Relaxed structures from a DFT study of these cases:
- HfCl4 adsorbed on a full inhibitor layer of C6H6 (bound by C6H6 → C6H5* + ½ H2; 2.7 per nm²) on bare W(110)
- the reaction HfCl4 → HfCl3* + Cl* at a full inhibitor layer of C6H6 (bound by C6H6 → C6H5* + ½ H2; 2.7 per nm²) on bare W(110)
- HfCl4 adsorbed on a full inhibitor layer of C6H6 (bound by C6H6 → C6H5* + ½ H2; 2.7 per nm²), less one molecule per cell, on bare W(110)
- the reaction HfCl4 → HfCl3* + Cl* at a full inhibitor layer of C6H6 (bound by C6H6 → C6H5* + ½ H2; 2.7 per nm²), less one molecule per cell, on bare W(110)

They can include metastable forms and reference structures, such as a clean host or a free molecule. Learned potentials proposed many of the starting structures, and made any amorphous part.

A slab (C24Cl4H20HfW84), relaxed in r2SCAN+rVV10 with the first 42 atoms held:
133
Lattice="12.9382 0 0 -5.9863 11.47 0 0 0 27.5" pbc="T T F"
W 3.862 0.273 6
W 11.586 0.819 6
W 6.373 1.365 6
W 1.159 1.912 6
W 8.883 2.458 6
W 3.669 3.004 6
W -1.545 3.55 6
W 6.179 4.096 6
W 0.965 4.643 6
W 8.69 5.189 6
W 3.476 5.735 6
W -1.738 6.281 6
W 5.986 6.827 6
W 0.772 7.374 6
W 8.497 7.92 6
W 3.283 8.466 6
W -1.931 9.012 6
W 5.793 9.558 6
W 0.579 10.104 6
W -4.635 10.651 6
W 3.09 11.197 6
W 0 0 8.235
W 7.724 0.546 8.235
W 2.51 1.092 8.235
W 10.235 1.639 8.235
W 5.021 2.185 8.235
W -0.193 2.731 8.235
W 7.531 3.277 8.235
W 2.317 3.823 8.235
W 10.042 4.37 8.235
W 4.828 4.916 8.235
W -0.386 5.462 8.235
W 7.338 6.008 8.235
W 2.124 6.554 8.235
W -3.09 7.101 8.235
W 4.635 7.647 8.235
W -0.579 8.193 8.235
W 7.145 8.739 8.235
W 1.931 9.285 8.235
W -3.283 9.832 8.235
W 4.441 10.378 8.235
W -0.772 10.924 8.235
W 6.382 1.332 10.444
W 1.195 1.931 10.431
W 6.17 4.065 10.45
W 8.671 5.186 10.443
W 3.862 0.286 10.454
W 11.584 0.807 10.467
W 8.883 2.462 10.487
W 3.682 3.021 10.48
W -1.557 3.531 10.463
W 0.948 4.655 10.464
W 3.452 5.734 10.505
W -1.746 6.284 10.495
W 5.988 6.819 10.485
W 0.783 7.384 10.489
W 8.505 7.92 10.459
W 3.3 8.462 10.482
W -1.928 9.032 10.477
W 5.802 9.548 10.48
W 0.595 10.102 10.48
W -4.632 10.635 10.476
W 3.09 11.181 10.498
W 7.318 6 12.55
W 0.034 0.105 12.616
W 2.476 1.104 12.604
W -0.201 2.733 12.623
W 7.506 3.261 12.618
W -0.452 5.512 12.608
W -3.114 7.12 12.589
W -3.271 9.843 12.632
W 7.746 0.595 12.724
W 10.199 1.586 12.741
W 5.078 2.164 12.652
W 4.843 4.922 12.734
W 2.092 6.568 12.66
W 4.633 7.611 12.705
W 1.911 9.278 12.702
W -0.784 10.923 12.681
W 2.218 3.828 12.762
W 9.957 4.421 12.754
W -0.632 8.163 12.791
W 7.209 8.698 12.775
W 4.492 10.327 12.778
C -1.476 2.966 14.281
C 4.369 3.187 14.327
C 6.461 10.438 14.273
C 0.992 10.925 14.342
C 2.987 2.709 14.537
C -1.756 4.368 14.614
C 8.862 3.628 14.698
C 2.431 5.101 14.706
C 5.997 7.831 14.793
C 4.811 8.716 14.785
C 7.585 9.66 14.812
C 1.729 9.75 14.843
C 5.093 10.157 14.816
C -0.403 11.013 14.818
H 2.829 1.655 14.851
C 10.628 1.935 14.898
C 4.795 4.445 14.918
H -0.932 5.055 14.892
C -1.125 9.785 14.936
C 9.254 2.216 14.968
C 2.024 3.713 15.006
H 7.837 3.88 14.995
C 9.836 4.696 14.964
C 3.833 5.481 14.955
H 1.689 5.834 15.023
C -0.434 8.512 15.011
C 1.008 8.549 15.046
H 0.959 3.465 15.087
H 5.859 6.794 15.066
C 7.313 8.315 15.093
H -4.442 10.156 15.14
H 5.207 0.45 15.276
H -2.145 9.807 15.317
H 2.689 9.896 15.318
H 11.088 1.079 15.364
H 5.75 4.546 15.416
H 9.558 5.63 15.441
H 3.955 8.372 15.362
H 8.565 1.579 15.512
H 4.009 6.376 15.538
H 8.042 7.644 15.536
H -0.926 7.698 15.531
H 1.512 7.707 15.51
H 4.74 10.73 15.671
Cl 0.792 1.239 16.759
Cl 0.385 5.302 17.343
Hf 1.595 3.285 17.57
Cl 3.892 3.428 17.857
Cl 1.002 2.937 19.787

A slab (C24H20W84), relaxed in r2SCAN+rVV10 with the first 42 atoms held:
128
Lattice="12.9382 0 0 -5.9863 11.47 0 0 0 22.5" pbc="T T F"
W 3.862 0.273 6
W 11.586 0.819 6
W 6.373 1.365 6
W 1.159 1.912 6
W 8.883 2.458 6
W 3.669 3.004 6
W -1.545 3.55 6
W 6.179 4.096 6
W 0.965 4.643 6
W 8.69 5.189 6
W 3.476 5.735 6
W -1.738 6.281 6
W 5.986 6.827 6
W 0.772 7.374 6
W 8.497 7.92 6
W 3.283 8.466 6
W -1.931 9.012 6
W 5.793 9.558 6
W 0.579 10.104 6
W -4.635 10.651 6
W 3.09 11.197 6
W 0 0 8.235
W 7.724 0.546 8.235
W 2.51 1.092 8.235
W 10.235 1.639 8.235
W 5.021 2.185 8.235
W -0.193 2.731 8.235
W 7.531 3.277 8.235
W 2.317 3.823 8.235
W 10.042 4.37 8.235
W 4.828 4.916 8.235
W -0.386 5.462 8.235
W 7.338 6.008 8.235
W 2.124 6.554 8.235
W -3.09 7.101 8.235
W 4.635 7.647 8.235
W -0.579 8.193 8.235
W 7.145 8.739 8.235
W 1.931 9.285 8.235
W -3.283 9.832 8.235
W 4.441 10.378 8.235
W -0.772 10.924 8.235
W 6.383 1.333 10.444
W 1.194 1.931 10.434
W 8.671 5.186 10.446
W 3.862 0.285 10.453
W 11.584 0.806 10.47
W 8.883 2.462 10.488
W 3.684 3.017 10.475
W -1.557 3.529 10.467
W 6.169 4.065 10.451
W 0.947 4.652 10.462
W 3.451 5.734 10.504
W -1.747 6.282 10.495
W 5.989 6.82 10.483
W 0.783 7.382 10.487
W 8.505 7.92 10.459
W 3.299 8.462 10.479
W -1.928 9.031 10.476
W 5.802 9.549 10.48
W 0.595 10.102 10.479
W -4.633 10.635 10.479
W 3.09 11.182 10.497
W 0.032 0.098 12.626
W 2.47 1.097 12.601
W 5.068 2.17 12.649
W -0.197 2.73 12.638
W 7.501 3.263 12.622
W -0.45 5.509 12.601
W 7.317 6 12.55
W -3.114 7.12 12.59
W -3.274 9.839 12.632
W 7.742 0.598 12.725
W 10.197 1.588 12.741
W 4.834 4.922 12.731
W 2.098 6.56 12.665
W 4.625 7.609 12.695
W 1.911 9.278 12.699
W -0.787 10.927 12.676
W 2.222 3.824 12.761
W 9.958 4.421 12.763
W -0.629 8.162 12.788
W 7.206 8.694 12.778
W 4.487 10.327 12.773
C -1.481 2.955 14.287
C 4.284 3.201 14.301
C 6.459 10.435 14.291
C 0.985 10.937 14.346
C 2.921 2.72 14.591
C -1.756 4.354 14.628
C 8.859 3.621 14.7
H 2.752 1.65 14.846
C 2.329 5.074 14.759
C 5.964 7.821 14.79
C 4.79 8.717 14.778
C 7.571 9.636 14.825
C 1.727 9.76 14.831
C 5.083 10.156 14.813
C -0.41 11.017 14.817
C 10.62 1.923 14.898
C 4.715 4.46 14.915
H -0.928 5.041 14.899
C -1.129 9.785 14.925
C 9.244 2.205 14.963
C 1.941 3.684 14.975
H 7.831 3.877 14.988
C 9.834 4.685 14.974
C 3.736 5.474 14.977
C -0.435 8.511 14.999
C 1.011 8.55 15.013
H 1.578 5.789 15.088
H 5.811 6.782 15.054
C 7.286 8.288 15.092
H -4.443 10.111 15.145
H 5.187 0.455 15.26
H 11.074 1.056 15.349
H 3.926 8.378 15.345
H -2.151 9.8 15.301
H 2.684 9.905 15.314
H 0.992 3.409 15.416
H 5.658 4.544 15.441
H 9.553 5.623 15.443
H 8.551 1.567 15.5
H 8.009 7.606 15.526
H -0.925 7.701 15.527
H 1.526 7.707 15.465
H 3.912 6.377 15.55
H 4.714 10.728 15.663

A slab (C24Cl4H20HfW84), relaxed in r2SCAN+rVV10 with the first 42 atoms held:
133
Lattice="12.9382 0 0 -5.9863 11.47 0 0 0 27.5" pbc="T T F"
W 3.862 0.273 6
W 11.586 0.819 6
W 6.373 1.365 6
W 1.159 1.912 6
W 8.883 2.458 6
W 3.669 3.004 6
W -1.545 3.55 6
W 6.179 4.096 6
W 0.965 4.643 6
W 8.69 5.189 6
W 3.476 5.735 6
W -1.738 6.281 6
W 5.986 6.827 6
W 0.772 7.374 6
W 8.497 7.92 6
W 3.283 8.466 6
W -1.931 9.012 6
W 5.793 9.558 6
W 0.579 10.104 6
W -4.635 10.651 6
W 3.09 11.197 6
W 0 0 8.235
W 7.724 0.546 8.235
W 2.51 1.092 8.235
W 10.235 1.639 8.235
W 5.021 2.185 8.235
W -0.193 2.731 8.235
W 7.531 3.277 8.235
W 2.317 3.823 8.235
W 10.042 4.37 8.235
W 4.828 4.916 8.235
W -0.386 5.462 8.235
W 7.338 6.008 8.235
W 2.124 6.554 8.235
W -3.09 7.101 8.235
W 4.635 7.647 8.235
W -0.579 8.193 8.235
W 7.145 8.739 8.235
W 1.931 9.285 8.235
W -3.283 9.832 8.235
W 4.441 10.378 8.235
W -0.772 10.924 8.235
W 1.199 1.924 10.437
W 8.666 5.184 10.436
W 3.87 0.278 10.451
W 11.575 0.804 10.484
W 6.396 1.336 10.463
W 8.891 2.452 10.489
W 3.683 3.011 10.479
W -1.552 3.538 10.461
W 6.168 4.075 10.451
W 0.953 4.644 10.453
W 3.448 5.731 10.502
W -1.753 6.289 10.475
W 5.984 6.822 10.479
W 0.783 7.376 10.485
W 8.494 7.917 10.459
W 3.295 8.467 10.48
W -1.928 9.029 10.472
W 5.802 9.547 10.482
W 0.589 10.104 10.488
W -4.634 10.63 10.482
W 3.089 11.175 10.502
W 0.025 0.082 12.648
W 2.474 1.086 12.6
W 5.032 2.149 12.633
W -0.198 2.697 12.622
W 7.536 3.337 12.616
W -0.449 5.488 12.61
W 7.315 5.966 12.578
W -3.132 7.102 12.568
W -3.274 9.831 12.627
W 10.236 1.615 12.714
W 9.985 4.383 12.669
W 4.796 4.924 12.714
W 2.09 6.543 12.669
W 4.613 7.608 12.683
W 1.885 9.286 12.699
W -0.784 10.905 12.687
W 7.77 0.593 12.784
W 2.2 3.845 12.784
W -0.642 8.119 12.771
W 7.204 8.68 12.783
W 4.488 10.327 12.775
C -1.535 2.997 14.23
C 4.15 3.223 14.212
C 6.441 10.419 14.309
C 0.973 10.784 14.285
C -1.648 4.454 14.437
C 2.837 2.683 14.569
H -0.673 5.08 14.555
Cl 7.081 2.223 14.693
C 0.932 8.314 14.676
C -1.244 9.64 14.654
H 2.691 1.601 14.799
C 2.252 5.019 14.849
C 5.952 7.792 14.773
C 4.78 8.694 14.781
C 1.694 9.589 14.812
C 7.545 9.612 14.848
C 5.063 10.133 14.829
C -0.443 10.898 14.819
C 4.633 4.424 14.918
C -0.541 8.346 14.937
C 1.858 3.622 14.995
H 5.791 6.753 15.036
C 10.723 2.106 15.14
C 3.653 5.4 15.105
H 1.419 7.453 15.116
C 7.268 8.261 15.096
H -2.256 9.66 15.065
H 5.107 0.346 15.205
H 1.505 5.701 15.236
H -4.478 10.089 15.19
H 11.11 1.105 15.273
C 10.226 4.897 15.291
H 2.678 9.647 15.26
H 5.589 4.441 15.428
H 3.93 8.331 15.357
H 0.921 3.33 15.454
H -2.838 5.965 15.456
H 7.985 7.581 15.544
H -1.003 7.594 15.565
H 3.837 6.287 15.703
H 4.688 10.707 15.674
C 9.82 2.629 16.075
C 9.525 3.986 16.094
Hf 0.394 9.884 16.716
H 9.354 1.971 16.796
H 8.778 4.366 16.781
Cl 7.446 0.257 17.676
Cl 1.518 8.078 17.788
Cl -1.689 9.854 17.838

A slab (C18Cl4H15HfW84), relaxed in r2SCAN+rVV10 with the first 42 atoms held:
122
Lattice="12.9382 0 0 -5.9863 11.47 0 0 0 22.5" pbc="T T F"
W 3.862 0.273 6
W 11.586 0.819 6
W 6.373 1.365 6
W 1.159 1.912 6
W 8.883 2.458 6
W 3.669 3.004 6
W -1.545 3.55 6
W 6.179 4.096 6
W 0.965 4.643 6
W 8.69 5.189 6
W 3.476 5.735 6
W -1.738 6.281 6
W 5.986 6.827 6
W 0.772 7.374 6
W 8.497 7.92 6
W 3.283 8.466 6
W -1.931 9.012 6
W 5.793 9.558 6
W 0.579 10.104 6
W -4.635 10.651 6
W 3.09 11.197 6
W 0 0 8.235
W 7.724 0.546 8.235
W 2.51 1.092 8.235
W 10.235 1.639 8.235
W 5.021 2.185 8.235
W -0.193 2.731 8.235
W 7.531 3.277 8.235
W 2.317 3.823 8.235
W 10.042 4.37 8.235
W 4.828 4.916 8.235
W -0.386 5.462 8.235
W 7.338 6.008 8.235
W 2.124 6.554 8.235
W -3.09 7.101 8.235
W 4.635 7.647 8.235
W -0.579 8.193 8.235
W 7.145 8.739 8.235
W 1.931 9.285 8.235
W -3.283 9.832 8.235
W 4.441 10.378 8.235
W -0.772 10.924 8.235
W 6.389 1.342 10.443
W 8.674 5.182 10.44
W 8.503 7.921 10.448
W 3.864 0.289 10.45
W 11.597 0.816 10.464
W 1.173 1.904 10.452
W 8.886 2.471 10.494
W 3.67 3.011 10.479
W -1.551 3.531 10.475
W 6.16 4.081 10.479
W 0.947 4.651 10.462
W 3.468 5.736 10.514
W -1.744 6.282 10.491
W 5.977 6.825 10.486
W 0.785 7.378 10.483
W 3.292 8.458 10.459
W -1.926 9.03 10.461
W 5.8 9.553 10.478
W 0.593 10.104 10.47
W -4.631 10.643 10.478
W 3.083 11.194 10.472
W 2.493 1.081 12.608
W -0.203 2.717 12.62
W -0.398 5.501 12.638
W 7.301 5.995 12.556
W 2.1 6.562 12.634
W -3.103 7.127 12.567
W -3.249 9.836 12.608
W 4.438 10.391 12.61
W 7.745 0.593 12.728
W 5.087 2.194 12.657
W 7.514 3.269 12.652
W 2.257 3.816 12.689
W 4.817 4.916 12.717
W 7.2 8.696 12.676
W 1.903 9.285 12.702
W -0.787 10.935 12.662
W -5.971 11.439 12.746
W 10.201 1.6 12.755
W 9.975 4.439 12.75
W 4.613 7.671 12.77
W -0.615 8.157 12.786
C -1.53 2.989 14.256
C 4.21 3.216 14.284
C 0.991 10.905 14.344
C 2.867 2.611 14.454
H 2.822 1.463 14.576
C -1.73 4.406 14.59
C 8.84 3.782 14.714
C 1.685 9.694 14.832
C -0.411 11.02 14.8
C 10.528 2.02 14.925
C 9.878 4.811 14.937
H -0.86 5.051 14.856
C -1.173 9.811 14.897
C 9.182 2.372 15.024
H 7.846 4.099 15.04
C -0.514 8.514 14.976
C 0.931 8.497 14.976
Hf 5.644 9.723 15.038
C 4.617 4.232 15.217
Cl 7.663 8.283 15.17
Cl 0.326 0.148 15.269
H 5.22 0.461 15.268
C 1.93 3.325 15.267
Cl 4.417 7.583 15.275
H 2.629 9.787 15.349
H -2.198 9.857 15.268
H 0.936 2.913 15.403
H 5.671 4.446 15.355
H 9.646 5.758 15.415
H 1.42 7.61 15.378
H 10.926 1.178 15.467
H -1.032 7.716 15.495
H 8.484 1.76 15.584
C 2.364 4.373 16.097
C 3.695 4.751 16.137
H 1.649 4.825 16.775
H 4.028 5.452 16.89
Cl 4.398 10.622 16.882

A slab (C18Cl4H15HfW84), relaxed in r2SCAN+rVV10 with the first 42 atoms held:
122
Lattice="12.9382 0 0 -5.9863 11.47 0 0 0 22.5" pbc="T T F"
W 3.862 0.273 6
W 11.586 0.819 6
W 6.373 1.365 6
W 1.159 1.912 6
W 8.883 2.458 6
W 3.669 3.004 6
W -1.545 3.55 6
W 6.179 4.096 6
W 0.965 4.643 6
W 8.69 5.189 6
W 3.476 5.735 6
W -1.738 6.281 6
W 5.986 6.827 6
W 0.772 7.374 6
W 8.497 7.92 6
W 3.283 8.466 6
W -1.931 9.012 6
W 5.793 9.558 6
W 0.579 10.104 6
W -4.635 10.651 6
W 3.09 11.197 6
W 0 0 8.235
W 7.724 0.546 8.235
W 2.51 1.092 8.235
W 10.235 1.639 8.235
W 5.021 2.185 8.235
W -0.193 2.731 8.235
W 7.531 3.277 8.235
W 2.317 3.823 8.235
W 10.042 4.37 8.235
W 4.828 4.916 8.235
W -0.386 5.462 8.235
W 7.338 6.008 8.235
W 2.124 6.554 8.235
W -3.09 7.101 8.235
W 4.635 7.647 8.235
W -0.579 8.193 8.235
W 7.145 8.739 8.235
W 1.931 9.285 8.235
W -3.283 9.832 8.235
W 4.441 10.378 8.235
W -0.772 10.924 8.235
W 6.385 1.34 10.448
W 8.677 5.182 10.436
W 3.862 0.288 10.457
W 11.603 0.816 10.466
W 1.189 1.915 10.457
W 8.887 2.468 10.491
W 3.681 3.016 10.485
W -1.548 3.528 10.471
W 6.179 4.072 10.454
W 0.951 4.651 10.465
W 3.438 5.724 10.486
W -1.742 6.282 10.496
W 5.972 6.818 10.47
W 0.776 7.385 10.487
W 8.505 7.916 10.452
W 3.288 8.452 10.465
W -1.931 9.033 10.47
W 5.794 9.567 10.482
W 0.597 10.102 10.474
W -4.634 10.635 10.489
W 3.101 11.189 10.503
W 2.497 1.094 12.581
W -0.202 2.729 12.63
W 7.515 3.274 12.626
W -0.435 5.502 12.613
W 7.298 6.018 12.576
W -3.103 7.147 12.584
W 4.611 7.656 12.6
W 7.748 0.607 12.727
W 10.211 1.594 12.738
W 5.069 2.189 12.673
W 9.972 4.439 12.749
W 4.836 4.951 12.698
W 2.1 6.555 12.655
W 7.185 8.724 12.698
W 1.921 9.28 12.712
W -3.272 9.818 12.654
W 4.468 10.36 12.654
W -0.79 10.933 12.657
W 6.957 11.455 12.703
W 2.235 3.828 12.792
W -0.617 8.17 12.798
C -1.52 2.937 14.28
C 4.372 3.309 14.318
C 1.004 10.947 14.345
C -1.751 4.346 14.621
C 3.024 2.858 14.714
C 8.832 3.712 14.705
C 2.455 5.229 14.719
C -0.404 11.054 14.784
C 10.528 1.94 14.9
C 4.833 4.597 14.859
H -0.901 5.005 14.893
C 3.877 5.646 14.863
Cl 7.158 7.115 14.918
C -1.157 9.838 14.869
C 1.713 9.765 14.86
C 9.167 2.288 14.961
C 2.072 3.858 15.038
H 7.828 4.014 15.017
C 9.856 4.736 14.958
H 1.709 5.955 15.043
C -0.472 8.559 15.002
H 2.879 1.829 15.057
C 0.965 8.584 15.075
Cl 0.502 0.572 15.243
H -2.18 9.87 15.241
H 5.226 0.49 15.26
Hf 7.057 9.668 15.323
H 2.694 9.862 15.305
H 10.909 1.061 15.402
H 5.782 4.704 15.363
H 9.609 5.685 15.421
H 4.095 6.586 15.369
H 8.455 1.671 15.499
H 1.126 3.63 15.512
H 1.462 7.744 15.545
H -0.998 7.768 15.527
Cl 4.925 9.634 16.342
Cl -4.104 9.307 16.856

A slab (C18Cl4H15HfW84), relaxed in r2SCAN+rVV10 with the first 42 atoms held:
122
Lattice="12.9382 0 0 -5.9863 11.47 0 0 0 22.5" pbc="T T F"
W 3.862 0.273 6
W 11.586 0.819 6
W 6.373 1.365 6
W 1.159 1.912 6
W 8.883 2.458 6
W 3.669 3.004 6
W -1.545 3.55 6
W 6.179 4.096 6
W 0.965 4.643 6
W 8.69 5.189 6
W 3.476 5.735 6
W -1.738 6.281 6
W 5.986 6.827 6
W 0.772 7.374 6
W 8.497 7.92 6
W 3.283 8.466 6
W -1.931 9.012 6
W 5.793 9.558 6
W 0.579 10.104 6
W -4.635 10.651 6
W 3.09 11.197 6
W 0 0 8.235
W 7.724 0.546 8.235
W 2.51 1.092 8.235
W 10.235 1.639 8.235
W 5.021 2.185 8.235
W -0.193 2.731 8.235
W 7.531 3.277 8.235
W 2.317 3.823 8.235
W 10.042 4.37 8.235
W 4.828 4.916 8.235
W -0.386 5.462 8.235
W 7.338 6.008 8.235
W 2.124 6.554 8.235
W -3.09 7.101 8.235
W 4.635 7.647 8.235
W -0.579 8.193 8.235
W 7.145 8.739 8.235
W 1.931 9.285 8.235
W -3.283 9.832 8.235
W 4.441 10.378 8.235
W -0.772 10.924 8.235
W 6.391 1.339 10.437
W 8.519 7.897 10.433
W 5.776 9.578 10.437
W 3.861 0.284 10.455
W 11.608 0.818 10.464
W 1.183 1.91 10.463
W 8.884 2.476 10.489
W 3.688 3.015 10.477
W -1.553 3.527 10.474
W 6.185 4.091 10.484
W 0.951 4.649 10.463
W 8.667 5.19 10.464
W 3.449 5.728 10.505
W -1.738 6.274 10.499
W 5.964 6.812 10.486
W 0.778 7.379 10.49
W 3.285 8.444 10.464
W -1.932 9.029 10.472
W 0.594 10.099 10.472
W -4.623 10.656 10.466
W 3.092 11.19 10.496
W 7.16 8.744 12.519
W 2.479 1.075 12.59
W 5.063 2.172 12.649
W -0.192 2.702 12.634
W 7.51 3.278 12.631
W -0.44 5.489 12.608
W -3.12 7.141 12.596
W 4.46 10.362 12.598
W 7.748 0.608 12.724
W 10.211 1.586 12.728
W 4.831 4.945 12.741
W 7.29 6.07 12.739
W 2.116 6.557 12.663
W 4.63 7.651 12.656
W 1.914 9.273 12.707
W -3.277 9.82 12.65
W -0.79 10.927 12.653
W -5.967 11.433 12.742
W 2.227 3.824 12.771
W 9.98 4.416 12.766
W -0.613 8.169 12.795
C -1.47 2.834 14.303
C 4.244 3.195 14.289
C 1.007 10.944 14.334
C 2.887 2.76 14.649
C 8.874 3.601 14.712
C -1.716 4.242 14.653
C 2.394 5.143 14.735
C -0.399 11.055 14.774
H 2.698 1.71 14.932
C 10.571 1.833 14.896
C 9.206 2.172 14.939
C 4.736 4.435 14.897
H -0.877 4.898 14.949
C -1.146 9.835 14.859
C 1.72 9.768 14.857
C 1.954 3.773 15.002
H 7.87 3.894 15.035
C 9.894 4.611 14.997
C 3.818 5.5 14.96
H 1.663 5.89 15.048
C -0.458 8.558 15.002
C 0.978 8.586 15.082
Hf 7.124 8.883 15.175
H -2.167 9.866 15.233
H 5.231 0.487 15.257
Cl 7.242 6.353 15.315
H 2.703 9.872 15.294
Cl -5.716 11.406 15.312
H 10.953 0.937 15.364
H 5.685 4.475 15.406
H 8.49 1.55 15.466
H 1 3.551 15.461
H 9.642 5.554 15.466
H 4.057 6.412 15.498
H -0.989 7.765 15.518
H 1.481 7.748 15.55
Cl 4.871 8.867 15.971
Cl -3.884 8.791 16.589

A slab (C18H15W84), relaxed in r2SCAN+rVV10 with the first 42 atoms held:
117
Lattice="12.9382 0 0 -5.9863 11.47 0 0 0 22.5" pbc="T T F"
W 3.862 0.273 6
W 11.586 0.819 6
W 6.373 1.365 6
W 1.159 1.912 6
W 8.883 2.458 6
W 3.669 3.004 6
W -1.545 3.55 6
W 6.179 4.096 6
W 0.965 4.643 6
W 8.69 5.189 6
W 3.476 5.735 6
W -1.738 6.281 6
W 5.986 6.827 6
W 0.772 7.374 6
W 8.497 7.92 6
W 3.283 8.466 6
W -1.931 9.012 6
W 5.793 9.558 6
W 0.579 10.104 6
W -4.635 10.651 6
W 3.09 11.197 6
W 0 0 8.235
W 7.724 0.546 8.235
W 2.51 1.092 8.235
W 10.235 1.639 8.235
W 5.021 2.185 8.235
W -0.193 2.731 8.235
W 7.531 3.277 8.235
W 2.317 3.823 8.235
W 10.042 4.37 8.235
W 4.828 4.916 8.235
W -0.386 5.462 8.235
W 7.338 6.008 8.235
W 2.124 6.554 8.235
W -3.09 7.101 8.235
W 4.635 7.647 8.235
W -0.579 8.193 8.235
W 7.145 8.739 8.235
W 1.931 9.285 8.235
W -3.283 9.832 8.235
W 4.441 10.378 8.235
W -0.772 10.924 8.235
W 6.386 1.336 10.448
W 8.678 5.19 10.448
W 3.861 0.287 10.462
W 11.605 0.822 10.459
W 1.195 1.924 10.456
W 8.887 2.468 10.49
W 3.688 3.016 10.481
W -1.553 3.529 10.477
W 6.178 4.068 10.455
W 0.949 4.647 10.466
W 3.445 5.726 10.496
W -1.739 6.278 10.494
W 5.972 6.816 10.483
W 0.776 7.384 10.49
W 8.502 7.927 10.46
W 3.287 8.449 10.463
W -1.932 9.029 10.477
W 5.792 9.551 10.464
W 0.593 10.101 10.482
W -4.631 10.649 10.477
W 3.094 11.191 10.492
W 2.471 1.083 12.612
W 7.511 3.282 12.618
W -0.441 5.489 12.605
W 7.325 6.048 12.579
W 2.109 6.564 12.645
W -3.133 7.142 12.616
W 4.641 7.649 12.647
W 7.139 8.732 12.632
W -3.289 9.829 12.648
W 4.463 10.357 12.607
W 6.949 11.458 12.609
W 7.747 0.599 12.73
W 10.216 1.584 12.747
W 5.061 2.176 12.663
W -0.179 2.697 12.656
W 4.859 4.953 12.719
W 1.929 9.275 12.719
W -0.794 10.926 12.677
W 2.245 3.83 12.784
W 9.976 4.421 12.765
W -0.628 8.167 12.796
C -1.465 2.875 14.318
C 4.347 3.263 14.322
C 1.006 10.937 14.353
C 2.983 2.835 14.686
C 8.863 3.583 14.698
C -1.743 4.283 14.658
C 2.462 5.215 14.704
C -0.402 11.034 14.803
C 10.603 1.857 14.919
C 9.227 2.16 14.948
C 4.824 4.54 14.877
C 3.888 5.608 14.874
C -1.145 9.81 14.89
C 1.728 9.763 14.875
H 2.796 1.793 14.992
H 7.838 3.848 14.986
C 2.045 3.851 15.017
C 9.849 4.624 14.992
H -0.916 4.953 14.956
H 1.724 5.958 15.009
C -0.446 8.536 15.007
C 0.992 8.576 15.087
H 5.224 0.468 15.281
H -2.171 9.835 15.26
H 2.715 9.869 15.311
H 11.012 0.964 15.373
H 5.777 4.625 15.381
H 9.567 5.566 15.447
H 4.113 6.539 15.391
H 8.516 1.531 15.473
H 1.089 3.637 15.476
H -0.957 7.73 15.523
H 1.493 7.736 15.555

A slab (C18Cl4H15HfW84), relaxed in r2SCAN+rVV10 with the first 42 atoms held:
122
Lattice="12.9382 0 0 -5.9863 11.47 0 0 0 22.5" pbc="T T F"
W 3.862 0.273 6
W 11.586 0.819 6
W 6.373 1.365 6
W 1.159 1.912 6
W 8.883 2.458 6
W 3.669 3.004 6
W -1.545 3.55 6
W 6.179 4.096 6
W 0.965 4.643 6
W 8.69 5.189 6
W 3.476 5.735 6
W -1.738 6.281 6
W 5.986 6.827 6
W 0.772 7.374 6
W 8.497 7.92 6
W 3.283 8.466 6
W -1.931 9.012 6
W 5.793 9.558 6
W 0.579 10.104 6
W -4.635 10.651 6
W 3.09 11.197 6
W 0 0 8.235
W 7.724 0.546 8.235
W 2.51 1.092 8.235
W 10.235 1.639 8.235
W 5.021 2.185 8.235
W -0.193 2.731 8.235
W 7.531 3.277 8.235
W 2.317 3.823 8.235
W 10.042 4.37 8.235
W 4.828 4.916 8.235
W -0.386 5.462 8.235
W 7.338 6.008 8.235
W 2.124 6.554 8.235
W -3.09 7.101 8.235
W 4.635 7.647 8.235
W -0.579 8.193 8.235
W 7.145 8.739 8.235
W 1.931 9.285 8.235
W -3.283 9.832 8.235
W 4.441 10.378 8.235
W -0.772 10.924 8.235
W 11.607 0.821 10.449
W 6.388 1.335 10.437
W 1.195 1.934 10.442
W 5.777 9.552 10.438
W 3.865 0.272 10.473
W 8.887 2.479 10.485
W 3.693 3.01 10.478
W -1.557 3.537 10.478
W 6.187 4.085 10.482
W 0.956 4.647 10.455
W 8.68 5.195 10.471
W 3.455 5.724 10.5
W -1.733 6.275 10.484
W 5.975 6.813 10.492
W 0.777 7.383 10.488
W 8.504 7.92 10.454
W 3.285 8.449 10.464
W -1.928 9.026 10.496
W 0.582 10.103 10.483
W -4.628 10.654 10.461
W 3.09 11.195 10.478
W 0.021 0.049 12.558
W 2.467 1.098 12.603
W 5.065 2.149 12.641
W -0.176 2.717 12.648
W 7.517 3.272 12.625
W -0.443 5.499 12.589
W -3.086 7.134 12.637
W 7.096 8.777 12.586
W 4.502 10.369 12.592
W 7.758 0.608 12.7
W 10.227 1.56 12.725
W 4.846 4.937 12.742
W 7.336 6.064 12.722
W 2.11 6.562 12.664
W 4.604 7.586 12.656
W 1.946 9.262 12.674
W -3.357 9.871 12.72
W -0.765 10.902 12.722
W 2.233 3.843 12.768
W 10 4.398 12.794
W -0.615 8.174 12.803
C -1.419 2.753 14.332
C 4.215 3.159 14.278
C 1.125 10.922 14.32
C 2.854 2.753 14.633
Cl 5.431 8.969 14.597
C 8.895 3.381 14.697
C -1.737 4.131 14.745
C 2.404 5.145 14.727
C 1.991 9.856 14.842
C -0.254 10.913 14.849
H 2.642 1.705 14.909
C 10.668 1.695 14.89
C 9.278 1.961 14.905
C 4.728 4.382 14.894
H 7.86 3.62 14.986
C 1.938 3.782 14.99
C 3.837 5.468 14.971
H 1.684 5.902 15.045
Hf 8.686 8.011 14.973
C -0.017 8.442 15.039
C 9.854 4.408 15.059
H -0.946 4.807 15.091
C 1.423 8.594 15.072
C -0.815 9.626 15.072
H 2.987 10.092 15.199
H 5.32 0.313 15.348
H 11.093 0.799 15.324
Cl -3.994 10.44 15.341
H 8.577 1.315 15.42
H 5.672 4.374 15.411
Cl 7.129 6.203 15.351
H 0.983 3.576 15.454
H 4.094 6.36 15.535
H -0.448 7.553 15.487
H 2.025 7.82 15.535
H -1.787 9.548 15.528
H 9.554 5.305 15.572
Cl -2.808 7.417 16.796
